Relaxed surfaces of Sc8As4S3 (C2/m)

Miller indices refer to the conventional cell with roughly a = 10.7 Å, b = 10.7 Å, c = 7.5 Å, beta = 134.8°. A slab's termination, or an adsorbate's site, needn't be the most stable one. Unless it was free, the lattice is the bulk crystal's, which may come from another functional.

A (010) slab (8 As, 6 S and 16 Sc atoms), relaxed in RPBE with the first 15 atoms held:
30
Lattice="7.5976 0 0 -0.0235 7.6412 0 0 0 22.9895" pbc="T T F"
As -0.012 3.821 5.929
As 0 0 6.034
S 3.799 0 6.081
Sc 1.872 1.882 6.303
Sc 5.702 5.759 6.303
Sc 5.732 1.871 6.387
Sc 1.842 5.77 6.387
Sc 0 0 8.884
Sc 3.799 0 8.893
As 1.894 1.91 8.893
S 5.692 1.91 8.893
Sc -0.012 3.821 8.894
Sc 3.787 3.821 8.903
S 1.882 5.731 8.893
As 5.681 5.731 8.893
As 3.799 0 11.55
Sc 5.704 1.955 11.546
S -0.012 3.821 11.53
As 3.787 3.821 11.543
Sc 1.87 5.686 11.546
Sc 1.859 1.93 11.616
Sc 5.715 5.711 11.616
Sc 0 0 13.922
Sc -0.012 3.821 14.037
Sc 3.799 0 14.117
Sc 3.787 3.821 14.137
S 5.716 1.905 14.247
S 1.858 5.736 14.247
As 1.866 1.902 14.521
As 5.708 5.739 14.521

A (010) slab (8 As, 6 S and 16 Sc atoms), relaxed in RPBE with the first 15 atoms held:
30
Lattice="7.5976 0 0 -0.0235 7.6412 0 0 0 22.9895" pbc="T T F"
As 1.865 1.9 5.953
As 5.709 5.741 5.953
S 5.717 1.904 6.208
S 1.857 5.737 6.208
Sc 3.799 0 6.337
Sc 3.787 3.821 6.312
Sc -0.012 3.821 6.409
Sc 0 0 6.541
As 3.799 0 8.903
Sc 1.876 1.921 8.903
Sc 5.685 1.942 8.903
S -0.012 3.821 8.903
As 3.787 3.821 8.903
Sc 1.889 5.699 8.903
Sc 5.698 5.721 8.903
S 5.706 1.901 11.528
S 1.872 5.741 11.529
Sc 0.002 0.001 11.609
As 1.891 1.909 11.559
Sc 3.787 3.828 11.625
Sc 7.585 3.816 11.624
As 5.689 5.736 11.559
Sc 3.776 7.638 11.614
Sc 5.739 1.877 14.052
Sc 1.847 5.777 14.055
Sc 1.873 1.887 14.154
Sc 5.703 5.765 14.155
As 0.003 0.006 14.434
S 3.802 0.007 14.388
As -0.007 3.827 14.541

A (001) slab (8 As, 6 S and 16 Sc atoms), relaxed in RPBE with the first 15 atoms held:
30
Lattice="7.613 0 0 -0.0105 7.613 0 0 0 23.0413" pbc="T T F"
As 3.837 0.014 5.955
As 0.008 3.837 5.955
As 3.834 3.839 6.117
Sc 1.952 1.955 6.32
Sc 5.699 1.953 6.401
Sc 1.945 5.702 6.401
Sc 5.706 5.714 6.395
Sc 3.817 0.011 8.917
As 1.912 1.914 8.917
S 5.718 1.914 8.917
Sc 0.006 3.818 8.917
Sc 3.824 3.83 8.89
S 1.906 5.721 8.917
S 5.713 5.721 8.917
Sc 7.601 7.612 8.945
As 0.002 0.002 11.571
As 3.81 0 11.573
Sc 1.904 1.906 11.643
Sc 5.72 1.894 11.603
As -0.005 3.81 11.573
Sc 1.886 5.723 11.603
Sc 5.703 5.711 11.625
Sc 3.808 3.814 13.911
Sc 7.601 3.815 14.133
Sc 3.805 7.607 14.133
Sc 7.59 7.601 14.149
S 1.912 1.915 14.421
S 5.693 1.915 14.357
S 1.908 5.696 14.357
As 5.68 5.688 14.564

A (001) slab with N added as an adsorbate (8 As, 1 N, 6 S and 16 Sc atoms), relaxed in RPBE with the first 15 atoms held:
31
Lattice="7.613 0 0 -0.0105 7.613 0 0 0 23.0413" pbc="T T F"
As 5.677 5.685 5.968
S 1.91 1.913 6.097
S 5.69 1.914 6.161
S 1.906 5.693 6.161
Sc 7.599 3.812 6.372
Sc 3.802 7.604 6.372
Sc 7.587 7.597 6.355
Sc 3.805 3.81 6.607
As 0 0 8.926
As 3.807 0 8.926
Sc 1.904 1.907 8.906
Sc 5.714 1.897 8.926
As -0.005 3.807 8.926
Sc 1.889 5.716 8.926
Sc 5.698 5.706 8.945
S 5.678 5.686 11.548
Sc 3.803 0 11.636
As 1.924 1.927 11.601
S 5.712 1.903 11.582
Sc -0.005 3.803 11.636
S 1.895 5.715 11.582
Sc 7.584 7.595 11.725
Sc 3.825 3.83 11.753
N 7.4 7.41 13.876
Sc 6.017 1.549 14.09
Sc 5.844 5.852 14.086
Sc 1.541 6.019 14.09
Sc 2.088 2.091 14.221
As 3.908 3.914 14.399
As 3.795 0.005 14.548
As 0 3.795 14.548

A (001) slab with N added as an adsorbate (8 As, 1 N, 6 S and 16 Sc atoms), relaxed in RPBE with the first 15 atoms held:
31
Lattice="7.613 0 0 -0.0105 7.613 0 0 0 23.0413" pbc="T T F"
As 5.677 5.685 5.968
S 1.91 1.913 6.097
S 5.69 1.914 6.161
S 1.906 5.693 6.161
Sc 7.599 3.812 6.372
Sc 3.802 7.604 6.372
Sc 7.587 7.597 6.355
Sc 3.805 3.81 6.607
As 0 0 8.926
As 3.807 0 8.926
Sc 1.904 1.907 8.906
Sc 5.714 1.897 8.926
As -0.005 3.807 8.926
Sc 1.889 5.716 8.926
Sc 5.698 5.706 8.945
Sc 3.787 -0.001 11.629
As 1.913 1.931 11.589
S 5.692 1.931 11.563
Sc 7.605 3.83 11.634
S 1.902 5.714 11.592
S 5.69 5.709 11.57
Sc 3.828 3.829 11.707
Sc 7.585 0.014 11.798
N 7.23 0.006 13.861
Sc 5.92 1.659 14.093
Sc 1.94 5.669 14.123
Sc 5.903 5.974 14.11
Sc 1.956 1.993 14.192
As 3.902 3.841 14.381
As 3.775 0.012 14.564
As 0.002 3.834 14.561

A (001) slab (8 As, 6 S and 16 Sc atoms), relaxed in RPBE with the first 15 atoms held:
30
Lattice="7.613 0 0 -0.0105 7.613 0 0 0 23.0413" pbc="T T F"
As 5.677 5.685 5.968
S 1.91 1.913 6.097
S 5.69 1.914 6.161
S 1.906 5.693 6.161
Sc 7.599 3.812 6.372
Sc 3.802 7.604 6.372
Sc 7.587 7.597 6.355
Sc 3.805 3.81 6.607
As 0 0 8.926
As 3.807 0 8.926
Sc 1.904 1.907 8.906
Sc 5.714 1.897 8.926
As -0.005 3.807 8.926
Sc 1.889 5.716 8.926
Sc 5.698 5.706 8.945
As 1.91 1.913 11.572
S 5.707 1.924 11.551
Sc 3.819 3.824 11.603
S 1.916 5.71 11.551
S 5.701 5.709 11.559
Sc 7.592 7.603 11.619
Sc 3.829 0.004 11.655
Sc -0.002 3.829 11.655
Sc 5.691 1.953 14.083
Sc 1.945 5.694 14.083
Sc 5.703 5.711 14.093
Sc 1.951 1.953 14.174
As 3.831 3.836 14.376
As 3.835 0.01 14.562
As 0.005 3.835 14.562

A (001) slab with AsS3Sc4 beyond the crystal's formula (9 As, 9 S and 20 Sc atoms), relaxed in r2SCAN:
38
Lattice="7.5283 0 0 -0.0126 7.5283 0 0 0 25.6184" pbc="T T F"
As 5.62 5.629 7.242
S 1.891 1.895 7.376
S 5.633 1.895 7.438
S 1.885 5.636 7.438
Sc 7.517 3.774 7.623
Sc 3.761 7.524 7.623
Sc 7.51 7.522 7.63
Sc 3.764 3.77 7.862
Sc 1.881 1.885 10.118
Sc 5.644 5.654 10.128
As 0.005 0.005 10.2
As 3.771 0.002 10.161
Sc 5.661 1.872 10.151
As -0.005 3.771 10.161
Sc 1.863 5.665 10.151
Sc 0.003 0.003 12.83
Sc 3.784 0.009 12.809
As 1.894 1.897 12.809
S 5.658 1.897 12.809
Sc 0.003 3.784 12.809
Sc 3.785 3.791 12.788
S 1.887 5.661 12.809
S 5.652 5.661 12.809
As 3.783 3.789 15.419
As 3.792 0.023 15.457
Sc 1.906 1.909 15.5
Sc 5.654 1.922 15.467
As 0.016 3.792 15.457
Sc 1.912 5.658 15.467
Sc 5.659 5.669 15.49
Sc 0.023 0.023 17.756
Sc 3.799 0.02 17.995
Sc 0.013 3.799 17.995
Sc 3.794 3.8 17.989
S 1.896 1.899 18.242
S 5.682 1.899 18.181
S 1.89 5.686 18.181
As 5.683 5.693 18.376

A (001) slab with S6Sc8 beyond the crystal's formula (16 As, 18 S and 40 Sc atoms), relaxed in r2SCAN:
74
Lattice="7.5283 0 0 0.0252 15.0565 0 0 0 25.6184" pbc="T T F"
As 5.641 1.901 7.286
S 1.919 5.654 7.435
As 5.672 9.48 7.359
S 1.912 13.164 7.442
S 1.906 1.899 7.48
S 5.655 5.658 7.484
S 1.91 9.441 7.526
S 5.676 13.153 7.522
Sc 0.007 3.768 7.65
Sc 3.81 15.037 7.648
Sc 0.018 7.606 7.685
Sc 3.8 7.589 7.7
Sc 7.546 15.018 7.673
Sc 3.79 3.767 7.919
Sc 0.044 11.304 8.015
Sc 3.778 11.303 8.027
Sc 1.929 13.108 10.124
Sc 1.872 1.836 10.175
Sc 5.669 1.85 10.155
As 0.016 3.769 10.174
Sc 1.895 5.695 10.151
Sc 5.689 5.71 10.182
As 0.028 7.597 10.242
As 3.791 7.578 10.243
Sc 1.918 9.479 10.191
Sc 5.665 9.481 10.178
Sc 5.668 13.119 10.186
As 0.033 14.998 10.236
As 3.801 15.022 10.181
Sc 3.814 11.24 12.737
Sc 7.545 11.239 12.749
S 1.9 1.867 12.809
S 5.664 1.867 12.809
Sc 0.018 3.765 12.807
Sc 3.797 3.764 12.755
As 1.919 5.665 12.834
S 5.664 5.655 12.819
S 1.913 9.395 12.809
S 5.677 9.395 12.809
As 1.906 13.126 12.784
S 5.689 13.136 12.8
Sc 3.808 15.026 12.812
Sc 3.809 7.552 12.87
Sc 7.54 7.551 12.882
Sc 0.029 15.027 12.864
Sc 1.928 1.898 15.443
As 0.024 3.769 15.438
As 3.793 3.793 15.383
Sc 5.685 5.672 15.433
Sc 1.908 9.312 15.428
Sc 5.688 9.31 15.44
As 0.034 11.213 15.375
As 3.797 11.194 15.376
Sc 5.665 13.081 15.436
As 3.809 15.022 15.445
Sc 5.659 1.885 15.464
Sc 1.896 5.683 15.495
Sc 1.93 13.096 15.468
Sc 0.048 7.488 17.591
Sc 3.781 7.487 17.603
Sc 0.036 15.024 17.7
Sc 3.808 3.773 17.945
Sc 0.025 11.202 17.919
Sc 3.807 11.185 17.933
Sc 0.015 3.754 17.97
Sc 3.818 15.023 17.969
S 1.894 1.835 18.139
S 5.677 5.638 18.097
S 1.915 9.35 18.093
S 5.698 13.133 18.134
S 1.914 5.627 18.176
S 1.906 13.137 18.184
As 5.687 1.833 18.333
As 5.682 9.311 18.259

A (001) slab with S6Sc8 beyond the crystal's formula (16 As, 18 S and 40 Sc atoms), relaxed in r2SCAN:
74
Lattice="7.5283 0 0 0.0252 15.0565 0 0 0 25.6184" pbc="T T F"
As 5.63 1.896 7.225
S 1.898 1.893 7.433
S 1.914 5.644 7.401
S 5.667 5.72 7.395
S 1.923 9.421 7.381
S 5.646 13.069 7.412
S 1.906 13.161 7.396
Sc 7.523 3.763 7.617
Sc 0.101 7.483 7.642
Sc 0.095 11.327 7.649
Sc 3.797 15.044 7.616
Sc 7.542 15.055 7.621
Sc 3.723 7.504 7.657
Sc 3.788 3.771 7.841
Sc 3.708 11.337 7.931
Sc 1.867 1.861 10.141
Sc 5.656 1.88 10.11
Sc 1.906 5.648 10.126
Sc 5.674 5.661 10.131
Sc 1.901 9.407 10.139
Sc 1.899 13.166 10.123
Sc 5.676 13.177 10.144
As 3.768 0.007 10.16
As 0.009 3.762 10.159
As 0.024 7.53 10.2
As 3.793 7.532 10.176
Sc 5.666 9.399 10.164
As 7.53 11.276 10.17
As 7.548 15.05 10.192
S 1.9 1.867 12.809
S 5.664 1.867 12.809
Sc 0.021 3.746 12.809
Sc 3.801 3.739 12.798
As 1.909 5.627 12.812
S 5.676 5.63 12.806
Sc 0.024 7.523 12.821
Sc 3.794 7.514 12.811
S 1.913 9.395 12.809
S 5.677 9.395 12.809
Sc 0.031 11.276 12.807
Sc 3.802 11.268 12.798
As 1.916 13.163 12.807
S 5.678 13.161 12.812
Sc 3.804 15.045 12.81
Sc 0.025 15.052 12.82
As 3.806 3.741 15.427
As 3.824 7.515 15.449
As 0.033 11.259 15.442
As 3.801 11.261 15.418
Sc 1.933 1.874 15.477
Sc 5.673 1.855 15.508
As 0.032 3.727 15.459
Sc 1.926 5.625 15.496
Sc 5.678 5.614 15.475
Sc 1.925 9.384 15.479
Sc 5.687 9.392 15.454
Sc 1.92 13.143 15.493
Sc 5.68 13.13 15.488
As 3.816 15.029 15.459
Sc 0.118 7.454 17.688
Sc 0.037 15.02 17.778
Sc 0.028 3.747 18.002
Sc 3.811 3.736 17.998
Sc 3.731 7.464 17.97
Sc 0.102 11.287 17.962
Sc 3.724 11.308 17.976
Sc 3.83 15.028 18.002
S 1.902 1.842 18.185
S 1.919 5.63 18.222
S 5.708 5.722 18.206
S 1.902 9.37 18.238
S 1.911 13.147 18.218
S 5.687 13.071 18.223
As 5.698 1.839 18.394

A (001) slab with As2S9Sc16 beyond the crystal's formula (14 As, 18 S and 40 Sc atoms), relaxed in r2SCAN:
72
Lattice="7.5283 0 0 0.0252 15.0565 0 0 0 25.6184" pbc="T T F"
As 5.641 1.881 7.273
S 1.913 5.663 7.449
S 5.665 5.733 7.432
S 1.908 1.888 7.476
S 1.914 9.438 7.467
S 5.676 13.042 7.517
S 1.914 13.145 7.455
Sc 7.521 3.771 7.641
Sc 3.815 15.003 7.647
Sc 0.102 7.549 7.699
Sc 3.718 7.524 7.724
Sc 7.54 14.982 7.672
Sc 3.796 3.765 7.9
Sc 0.108 11.324 8.072
Sc 3.721 11.316 8.08
Sc 5.672 1.846 10.143
Sc 1.924 13.113 10.128
Sc 1.869 1.829 10.168
As 0.017 3.769 10.167
Sc 1.898 5.699 10.153
Sc 5.682 5.711 10.155
As 0.024 7.596 10.238
As 3.798 7.584 10.248
Sc 1.919 9.477 10.174
Sc 5.67 9.474 10.198
Sc 5.675 13.089 10.192
As 0.026 14.997 10.235
As 3.808 15.017 10.182
S 1.9 1.867 12.809
S 5.664 1.867 12.809
Sc 0.019 3.768 12.801
Sc 3.796 3.762 12.764
As 1.92 5.666 12.834
S 5.664 5.654 12.807
S 1.913 9.395 12.809
S 5.677 9.395 12.809
Sc 3.814 11.247 12.762
Sc 7.542 11.244 12.766
As 1.905 13.125 12.785
S 5.69 13.137 12.812
Sc 3.807 15.023 12.817
Sc 3.811 7.547 12.852
Sc 7.539 7.544 12.857
Sc 0.029 15.029 12.855
As 0.017 3.774 15.437
As 3.799 3.794 15.384
Sc 5.679 5.702 15.426
Sc 1.906 9.314 15.444
Sc 5.684 9.317 15.42
As 0.027 11.207 15.37
As 3.801 11.195 15.38
Sc 1.931 1.906 15.451
Sc 5.656 1.889 15.475
Sc 1.901 5.678 15.49
Sc 1.927 13.092 15.465
Sc 5.671 13.08 15.463
As 3.808 15.022 15.451
Sc 0.104 7.475 17.538
Sc 3.717 7.467 17.546
Sc 0.03 15.026 17.718
Sc 3.813 3.809 17.947
Sc 3.724 11.242 17.919
Sc 0.107 11.267 17.894
Sc 0.011 3.788 17.971
Sc 3.832 15.02 17.977
S 1.893 1.846 18.142
S 5.677 5.749 18.101
S 1.911 5.646 18.163
S 1.912 9.353 18.152
S 1.912 13.128 18.169
S 5.688 13.058 18.186
As 5.687 1.853 18.346

A (001) slab with As3S6Sc12 beyond the crystal's formula (7 As, 9 S and 20 Sc atoms), relaxed in r2SCAN:
36
Lattice="7.5283 0 0 -0.0126 7.5283 0 0 0 25.6184" pbc="T T F"
As 5.642 5.596 7.397
S 1.881 1.896 7.496
S 5.65 1.901 7.567
S 1.873 5.626 7.566
Sc 3.769 7.511 7.685
Sc 7.506 7.514 7.732
Sc 0.006 3.764 8.06
Sc 3.751 3.765 8.075
As 3.765 0.006 10.206
Sc 1.879 1.913 10.158
Sc 5.652 1.891 10.214
Sc 1.871 5.636 10.216
Sc 5.641 5.629 10.202
As 0.005 0.003 10.274
Sc 3.783 3.797 12.701
Sc 3.773 0.021 12.809
As 1.852 1.938 12.809
S 5.674 1.925 12.805
Sc 7.505 3.811 12.809
S 1.859 5.645 12.813
S 5.659 5.653 12.809
Sc 7.525 0.005 12.917
As 3.784 3.789 15.344
As 3.787 0.029 15.413
Sc 5.682 1.914 15.403
Sc 1.893 5.666 15.405
Sc 5.683 5.671 15.416
Sc 1.878 1.912 15.461
Sc 0.029 0.036 17.543
Sc 0.024 3.781 17.558
Sc 3.811 0.012 17.933
Sc 3.802 3.804 17.887
S 1.895 1.91 18.123
S 5.693 1.911 18.053
S 1.883 5.669 18.052
As 5.717 5.671 18.221

A (010) slab with H added as an adsorbate (8 As, 1 H, 6 S and 16 Sc atoms), relaxed in RPBE with the first 15 atoms held:
31
Lattice="7.5976 0 0 -0.0235 7.6412 0 0 0 22.9895" pbc="T T F"
As 1.865 1.9 5.953
As 5.709 5.741 5.953
S 5.717 1.904 6.208
S 1.857 5.737 6.208
Sc 3.799 0 6.337
Sc 3.787 3.821 6.312
Sc -0.012 3.821 6.409
Sc 0 0 6.541
As 3.799 0 8.903
Sc 1.876 1.921 8.903
Sc 5.685 1.942 8.903
S -0.012 3.821 8.903
As 3.787 3.821 8.903
Sc 1.889 5.699 8.903
Sc 5.698 5.721 8.903
As 1.886 1.906 11.547
S 5.705 1.901 11.519
S 1.869 5.74 11.519
As 5.688 5.736 11.547
Sc 0 0 11.616
Sc 3.799 0 11.615
Sc -0.012 3.821 11.619
Sc 3.787 3.821 11.667
H 3.787 3.821 13.866
Sc 5.751 1.853 14.027
Sc 1.823 5.788 14.027
Sc 1.855 1.868 14.126
Sc 5.719 5.773 14.126
S 3.799 0 14.401
As 0 0 14.451
As -0.012 3.821 14.56

A (010) slab with OH added as an adsorbate (8 As, 1 H, 1 O, 6 S and 16 Sc atoms), relaxed in RPBE with the first 15 atoms held:
32
Lattice="7.5976 0 0 -0.0235 7.6412 0 0 0 22.9895" pbc="T T F"
As -0.012 3.821 5.929
As 0 0 6.034
S 3.799 0 6.081
Sc 1.872 1.882 6.303
Sc 5.702 5.759 6.303
Sc 5.732 1.871 6.387
Sc 1.842 5.77 6.387
Sc 0 0 8.884
Sc 3.799 0 8.893
As 1.894 1.91 8.893
S 5.692 1.91 8.893
Sc -0.012 3.821 8.894
Sc 3.787 3.821 8.903
S 1.882 5.731 8.893
As 5.681 5.731 8.893
Sc 5.712 1.934 11.547
S -0.012 3.821 11.545
Sc 1.861 5.708 11.547
As 3.799 0 11.556
Sc 1.866 1.923 11.604
As 3.787 3.821 11.554
Sc 5.708 5.719 11.604
Sc 3.799 0 14.123
Sc -0.011 3.821 14.057
S 5.711 1.91 14.247
Sc 3.787 3.821 14.158
S 1.863 5.732 14.247
As 1.898 1.933 14.455
As 5.676 5.708 14.455
Sc -0.001 0 14.881
O 7.596 0 16.741
H 7.559 7.608 17.702

A (001) slab with H added as an adsorbate (8 As, 1 H, 6 S and 16 Sc atoms), relaxed in RPBE with the first 15 atoms held:
31
Lattice="7.613 0 0 -0.0105 7.613 0 0 0 23.0413" pbc="T T F"
As 5.677 5.685 5.968
S 1.91 1.913 6.097
S 5.69 1.914 6.161
S 1.906 5.693 6.161
Sc 7.599 3.812 6.372
Sc 3.802 7.604 6.372
Sc 7.587 7.597 6.355
Sc 3.805 3.81 6.607
As 0 0 8.926
As 3.807 0 8.926
Sc 1.904 1.907 8.906
Sc 5.714 1.897 8.926
As -0.005 3.807 8.926
Sc 1.889 5.716 8.926
Sc 5.698 5.706 8.945
S 5.707 1.921 11.55
S 1.917 5.705 11.528
S 5.696 5.704 11.538
As 1.908 1.909 11.574
Sc 3.817 3.838 11.6
Sc 7.607 3.817 11.647
Sc 3.83 0.006 11.656
Sc 7.597 7.568 11.659
H 0.001 7.046 13.734
Sc 1.889 5.73 14.038
Sc 5.76 5.742 14.05
Sc 5.608 2.041 14.069
Sc 2.037 2.042 14.166
As 3.831 3.929 14.398
As 3.838 0.03 14.559
As 0.006 3.804 14.564

A (001) slab with H added as an adsorbate (8 As, 1 H, 6 S and 16 Sc atoms), relaxed in RPBE with the first 15 atoms held:
31
Lattice="7.613 0 0 -0.0105 7.613 0 0 0 23.0413" pbc="T T F"
As 5.677 5.685 5.968
S 1.91 1.913 6.097
S 5.69 1.914 6.161
S 1.906 5.693 6.161
Sc 7.599 3.812 6.372
Sc 3.802 7.604 6.372
Sc 7.587 7.597 6.355
Sc 3.805 3.81 6.607
As 0 0 8.926
As 3.807 0 8.926
Sc 1.904 1.907 8.906
Sc 5.714 1.897 8.926
As -0.005 3.807 8.926
Sc 1.889 5.716 8.926
Sc 5.698 5.706 8.945
S 5.708 1.921 11.541
S 1.913 5.71 11.541
S 5.696 5.704 11.538
As 1.909 1.911 11.573
Sc 3.826 3.831 11.603
Sc 3.825 0.003 11.653
Sc -0.002 3.825 11.653
Sc 7.578 7.589 11.654
H 7.344 7.354 13.769
Sc 5.746 5.754 14.049
Sc 5.671 1.971 14.055
Sc 1.963 5.674 14.055
Sc 2.038 2.041 14.163
As 3.878 3.883 14.399
As 3.824 0.022 14.562
As 0.017 3.824 14.562

A (001) slab with OH added as an adsorbate (8 As, 1 H, 1 O, 6 S and 16 Sc atoms), relaxed in RPBE with the first 15 atoms held:
32
Lattice="7.613 0 0 -0.0105 7.613 0 0 0 23.0413" pbc="T T F"
As 5.677 5.685 5.968
S 1.91 1.913 6.097
S 5.69 1.914 6.161
S 1.906 5.693 6.161
Sc 7.599 3.812 6.372
Sc 3.802 7.604 6.372
Sc 7.587 7.597 6.355
Sc 3.805 3.81 6.607
As 0 0 8.926
As 3.807 0 8.926
Sc 1.904 1.907 8.906
Sc 5.714 1.897 8.926
As -0.005 3.807 8.926
Sc 1.889 5.716 8.926
Sc 5.698 5.706 8.945
S 1.91 5.71 11.55
Sc 7.608 0.009 11.623
As 1.908 1.921 11.563
S 5.717 1.907 11.551
Sc 3.834 3.815 11.623
Sc 7.596 3.855 11.648
S 5.703 5.717 11.561
Sc 3.815 7.605 11.652
O 7.605 0.507 14.126
Sc 1.819 1.901 14.14
Sc 5.797 1.921 14.057
Sc 2.102 5.57 14.05
Sc 5.523 5.572 14.064
As 3.816 3.674 14.462
As 0.001 3.956 14.57
As 3.817 7.609 14.562
H 7.568 7.475 14.857

A (001) slab with OH added as an adsorbate (8 As, 1 H, 1 O, 6 S and 16 Sc atoms), relaxed in RPBE with the first 15 atoms held:
32
Lattice="7.613 0 0 -0.0105 7.613 0 0 0 23.0413" pbc="T T F"
As 5.677 5.685 5.968
S 1.91 1.913 6.097
S 5.69 1.914 6.161
S 1.906 5.693 6.161
Sc 7.599 3.812 6.372
Sc 3.802 7.604 6.372
Sc 7.587 7.597 6.355
Sc 3.805 3.81 6.607
As 0 0 8.926
As 3.807 0 8.926
Sc 1.904 1.907 8.906
Sc 5.714 1.897 8.926
As -0.005 3.807 8.926
Sc 1.889 5.716 8.926
Sc 5.698 5.706 8.945
As 1.908 1.911 11.565
S 5.716 1.913 11.55
Sc 3.818 3.824 11.626
Sc 7.599 3.844 11.648
S 1.905 5.718 11.55
S 5.702 5.709 11.558
Sc 3.834 7.604 11.648
Sc 7.595 7.605 11.632
Sc 5.704 2.011 14.049
Sc 2.003 5.707 14.049
O 0.251 0.251 14.095
Sc 1.855 1.858 14.143
Sc 5.543 5.551 14.06
As 3.743 3.749 14.449
As 3.897 0.006 14.567
As 0.001 3.897 14.567
H 7.492 7.502 14.925

A (001) slab with OH added as an adsorbate (8 As, 1 H, 1 O, 6 S and 16 Sc atoms), relaxed in RPBE with the first 15 atoms held:
32
Lattice="7.613 0 0 -0.0105 7.613 0 0 0 23.0413" pbc="T T F"
As 3.837 0.014 5.955
As 0.008 3.837 5.955
As 3.834 3.839 6.117
Sc 1.952 1.955 6.32
Sc 5.699 1.953 6.401
Sc 1.945 5.702 6.401
Sc 5.706 5.714 6.395
Sc 3.817 0.011 8.917
As 1.912 1.914 8.917
S 5.718 1.914 8.917
Sc 0.006 3.818 8.917
Sc 3.824 3.83 8.89
S 1.906 5.721 8.917
S 5.713 5.721 8.917
Sc 7.601 7.612 8.945
Sc 1.884 1.886 11.619
Sc 5.731 1.881 11.578
As 7.607 3.81 11.574
Sc 1.873 5.733 11.578
Sc 5.715 5.723 11.604
As 3.799 7.612 11.574
As 7.6 7.611 11.666
Sc 3.806 3.812 13.933
Sc 7.595 3.804 14.132
Sc 3.793 7.601 14.132
S 5.652 1.941 14.296
S 1.957 1.96 14.333
S 1.933 5.655 14.296
As 5.649 5.657 14.501
Sc 7.598 7.609 14.593
O 0.11 0.11 16.481
H 7.338 7.348 17.287

A (010) slab with C added as an adsorbate (8 As, 1 C, 6 S and 16 Sc atoms), relaxed in RPBE with the first 15 atoms held:
31
Lattice="7.5976 0 0 -0.0235 7.6412 0 0 0 22.9895" pbc="T T F"
As 1.865 1.9 5.953
As 5.709 5.741 5.953
S 5.717 1.904 6.208
S 1.857 5.737 6.208
Sc 3.799 0 6.337
Sc 3.787 3.821 6.312
Sc -0.012 3.821 6.409
Sc 0 0 6.541
As 3.799 0 8.903
Sc 1.876 1.921 8.903
Sc 5.685 1.942 8.903
S -0.012 3.821 8.903
As 3.787 3.821 8.903
Sc 1.889 5.699 8.903
Sc 5.698 5.721 8.903
Sc 3.799 0 11.605
As 1.873 1.892 11.562
S 5.707 1.896 11.561
Sc -0.012 3.82 11.599
S 1.867 5.744 11.561
As 5.7 5.748 11.561
Sc 3.787 3.818 11.758
Sc -0.024 7.64 11.84
C 3.785 3.822 14.014
Sc 5.494 2.127 14.108
Sc 2.085 5.504 14.108
Sc 2.064 2.087 14.172
Sc 5.507 5.55 14.17
S 3.774 7.639 14.362
As 7.594 -0.001 14.459
As 7.585 3.819 14.517

A (001) slab with C added as an adsorbate (8 As, 1 C, 6 S and 16 Sc atoms), relaxed in RPBE with the first 15 atoms held:
31
Lattice="7.613 0 0 -0.0105 7.613 0 0 0 23.0413" pbc="T T F"
As 5.677 5.685 5.968
S 1.91 1.913 6.097
S 5.69 1.914 6.161
S 1.906 5.693 6.161
Sc 7.599 3.812 6.372
Sc 3.802 7.604 6.372
Sc 7.587 7.597 6.355
Sc 3.805 3.81 6.607
As 0 0 8.926
As 3.807 0 8.926
Sc 1.904 1.907 8.906
Sc 5.714 1.897 8.926
As -0.005 3.807 8.926
Sc 1.889 5.716 8.926
Sc 5.698 5.706 8.945
Sc 3.812 0.006 11.644
As 1.931 1.94 11.568
S 5.695 1.929 11.58
Sc -0.006 3.818 11.644
S 1.916 5.703 11.58
S 5.693 5.707 11.583
Sc 0.007 0.012 11.777
Sc 3.819 3.831 11.848
C 7.581 7.6 13.972
Sc 5.915 1.702 14.144
Sc 1.694 5.918 14.143
Sc 1.741 1.748 14.191
Sc 5.892 5.905 14.154
As 3.815 3.827 14.421
As 3.815 0.002 14.535
As 7.606 3.821 14.535

A (001) slab with O added as an adsorbate (8 As, 1 O, 6 S and 16 Sc atoms), relaxed in RPBE with the first 15 atoms held:
31
Lattice="7.613 0 0 -0.0105 7.613 0 0 0 23.0413" pbc="T T F"
As 5.677 5.685 5.968
S 1.91 1.913 6.097
S 5.69 1.914 6.161
S 1.906 5.693 6.161
Sc 7.599 3.812 6.372
Sc 3.802 7.604 6.372
Sc 7.587 7.597 6.355
Sc 3.805 3.81 6.607
As 0 0 8.926
As 3.807 0 8.926
Sc 1.904 1.907 8.906
Sc 5.714 1.897 8.926
As -0.005 3.807 8.926
Sc 1.889 5.716 8.926
Sc 5.698 5.706 8.945
S 5.703 1.923 11.539
As 1.911 1.917 11.599
Sc 0.009 3.834 11.642
Sc 3.837 3.827 11.624
S 1.908 5.716 11.589
S 5.7 5.709 11.553
Sc 3.775 7.604 11.625
Sc 7.575 0.009 11.713
O 7.097 0.012 13.814
Sc 5.876 1.707 14.038
Sc 2.089 5.561 14.102
Sc 5.866 5.936 14.06
Sc 2.089 2.083 14.185
As 4.028 3.829 14.398
As 3.783 0.008 14.571
As 0.045 3.838 14.561

A (001) slab with O added as an adsorbate (8 As, 1 O, 6 S and 16 Sc atoms), relaxed in RPBE with the first 15 atoms held:
31
Lattice="7.613 0 0 -0.0105 7.613 0 0 0 23.0413" pbc="T T F"
As 5.677 5.685 5.968
S 1.91 1.913 6.097
S 5.69 1.914 6.161
S 1.906 5.693 6.161
Sc 7.599 3.812 6.372
Sc 3.802 7.604 6.372
Sc 7.587 7.597 6.355
Sc 3.805 3.81 6.607
As 0 0 8.926
As 3.807 0 8.926
Sc 1.904 1.907 8.906
Sc 5.714 1.897 8.926
As -0.005 3.807 8.926
Sc 1.889 5.716 8.926
Sc 5.698 5.706 8.945
Sc 3.808 0.001 11.633
As 1.916 1.919 11.6
S 5.71 1.914 11.564
Sc -0.005 3.808 11.633
Sc 3.829 3.835 11.641
S 1.906 5.712 11.564
S 5.698 5.706 11.555
Sc 7.591 7.602 11.751
O 7.36 7.37 13.819
Sc 5.731 1.876 14.066
Sc 1.868 5.734 14.066
Sc 5.91 5.919 14.069
Sc 2.076 2.079 14.19
As 3.917 3.923 14.389
As 3.809 0.024 14.563
As 0.018 3.809 14.563
